Relaxed structures: TiN(001) on N-ended TaN(10−12) (tungsten carbide structure)

The metal film is strained to fit the substrate, and the learned potential PET-MAD placed it. DFT then relaxed the substrate's upper half and the film's two nearest planes, with the rest of the film rigid.

The substrate's slab alone (35 N and 35 Ta atoms), relaxed in r2SCAN+rVV10:
70
Lattice="6.5292 0 0 -0.0443 13.0915 0 0 0 27.6568" pbc="T T F"
Ta 0.107 0.052 5.5
Ta 5.322 2.67 5.5
Ta 4.007 5.289 5.5
Ta 2.692 7.907 5.5
Ta 1.377 10.525 5.5
N 0.755 2.019 6.297
N 5.97 4.637 6.297
N 4.655 7.255 6.297
N 3.34 9.873 6.297
N 2.026 12.492 6.297
Ta 4.038 0.389 6.587
Ta 2.724 3.007 6.587
Ta 1.409 5.625 6.587
Ta 0.094 8.243 6.587
Ta 5.309 10.862 6.587
N 4.684 2.351 7.48
N 3.369 4.969 7.48
N 2.054 7.588 7.48
N 0.74 10.206 7.48
N 5.954 12.824 7.48
Ta 1.413 0.71 7.897
Ta 0.099 3.328 7.897
Ta 5.313 5.946 7.897
Ta 3.998 8.565 7.897
Ta 2.684 11.183 7.897
N 3.362 0.049 8.696
N 2.048 2.667 8.696
N 0.733 5.286 8.696
N 5.947 7.904 8.696
N 4.633 10.522 8.696
Ta 5.303 1.024 9.161
Ta 3.988 3.642 9.161
Ta 2.674 6.26 9.161
Ta 1.359 8.879 9.161
Ta 0.044 11.497 9.161
N 0.714 0.359 10.014
N 5.928 2.977 10.014
N 4.614 5.595 10.014
N 3.299 8.214 10.014
N 1.984 10.832 10.014
Ta 2.658 1.335 10.378
Ta 1.343 3.954 10.378
Ta 0.028 6.572 10.378
Ta 5.243 9.19 10.378
Ta 3.928 11.808 10.378
N 4.598 0.67 11.142
N 3.283 3.289 11.142
N 1.968 5.907 11.142
N 0.653 8.525 11.142
N 5.868 11.144 11.142
Ta 0.067 1.674 11.766
Ta 5.282 4.292 11.766
Ta 3.967 6.911 11.766
Ta 2.652 9.529 11.766
Ta 1.338 12.147 11.766
N 1.991 1 12.373
N 0.677 3.618 12.373
N 5.891 6.237 12.373
N 4.577 8.855 12.373
N 3.262 11.473 12.373
Ta 3.86 1.939 12.884
Ta 2.545 4.557 12.884
Ta 1.23 7.175 12.884
Ta 6.445 9.794 12.884
Ta 5.13 12.412 12.884
N 5.386 1.066 13.645
N 4.072 3.684 13.645
N 2.757 6.303 13.645
N 1.442 8.921 13.645
N 0.128 11.539 13.645

The strained film alone (40 N and 40 Ti atoms), relaxed in r2SCAN+rVV10:
80
Lattice="6.5292 0 0 -0.0443 13.0915 0 0 0 27.6568" pbc="T T F"
N 0.459 0.618 15.808
N 4.372 1.927 15.808
N 1.756 3.236 15.808
N 5.669 4.545 15.808
N 3.053 5.855 15.808
N 0.437 7.164 15.808
N 4.35 8.473 15.808
N 1.734 9.782 15.808
N 5.647 11.091 15.808
N 3.031 12.4 15.808
Ti 2.416 1.273 15.976
Ti 6.329 2.582 15.976
Ti 3.713 3.891 15.976
Ti 1.097 5.2 15.976
Ti 5.01 6.509 15.976
Ti 2.394 7.818 15.976
Ti 6.307 9.127 15.976
Ti 3.691 10.437 15.976
Ti 1.075 11.746 15.976
Ti 4.988 13.055 15.976
Ti 0.46 0.618 17.996
N 2.416 1.273 17.993
Ti 4.373 1.927 17.996
N 6.329 2.582 17.993
Ti 1.757 3.237 17.996
N 3.713 3.891 17.993
Ti 5.67 4.546 17.996
N 1.097 5.2 17.993
Ti 3.054 5.855 17.996
N 5.01 6.509 17.993
Ti 0.437 7.164 17.996
N 2.394 7.819 17.993
Ti 4.351 8.473 17.996
N 6.307 9.128 17.993
Ti 1.734 9.782 17.996
N 3.691 10.437 17.993
Ti 5.647 11.091 17.996
N 1.075 11.746 17.993
Ti 3.031 12.401 17.996
N 4.988 13.055 17.993
N 0.459 0.618 20.139
Ti 2.416 1.272 20.138
N 4.372 1.927 20.139
Ti 6.329 2.581 20.138
N 1.756 3.236 20.139
Ti 3.713 3.891 20.138
N 5.669 4.545 20.139
Ti 1.096 5.2 20.138
N 3.053 5.854 20.139
Ti 5.009 6.509 20.138
N 0.437 7.163 20.139
Ti 2.393 7.818 20.138
N 4.35 8.473 20.139
Ti 6.306 9.127 20.138
N 1.734 9.782 20.139
Ti 3.69 10.436 20.138
N 5.647 11.091 20.139
Ti 1.074 11.745 20.138
N 3.031 12.4 20.139
Ti 4.987 13.055 20.138
Ti 0.459 0.618 22.251
N 2.416 1.272 22.251
Ti 4.372 1.927 22.251
N 6.329 2.581 22.251
Ti 1.756 3.236 22.251
N 3.713 3.891 22.251
Ti 5.669 4.545 22.251
N 1.096 5.2 22.251
Ti 3.053 5.854 22.251
N 5.009 6.509 22.251
Ti 0.437 7.164 22.251
N 2.393 7.818 22.251
Ti 4.35 8.473 22.251
N 6.306 9.127 22.251
Ti 1.734 9.782 22.251
N 3.69 10.436 22.251
Ti 5.647 11.091 22.251
N 1.074 11.745 22.251
Ti 3.031 12.4 22.251
N 4.987 13.055 22.251
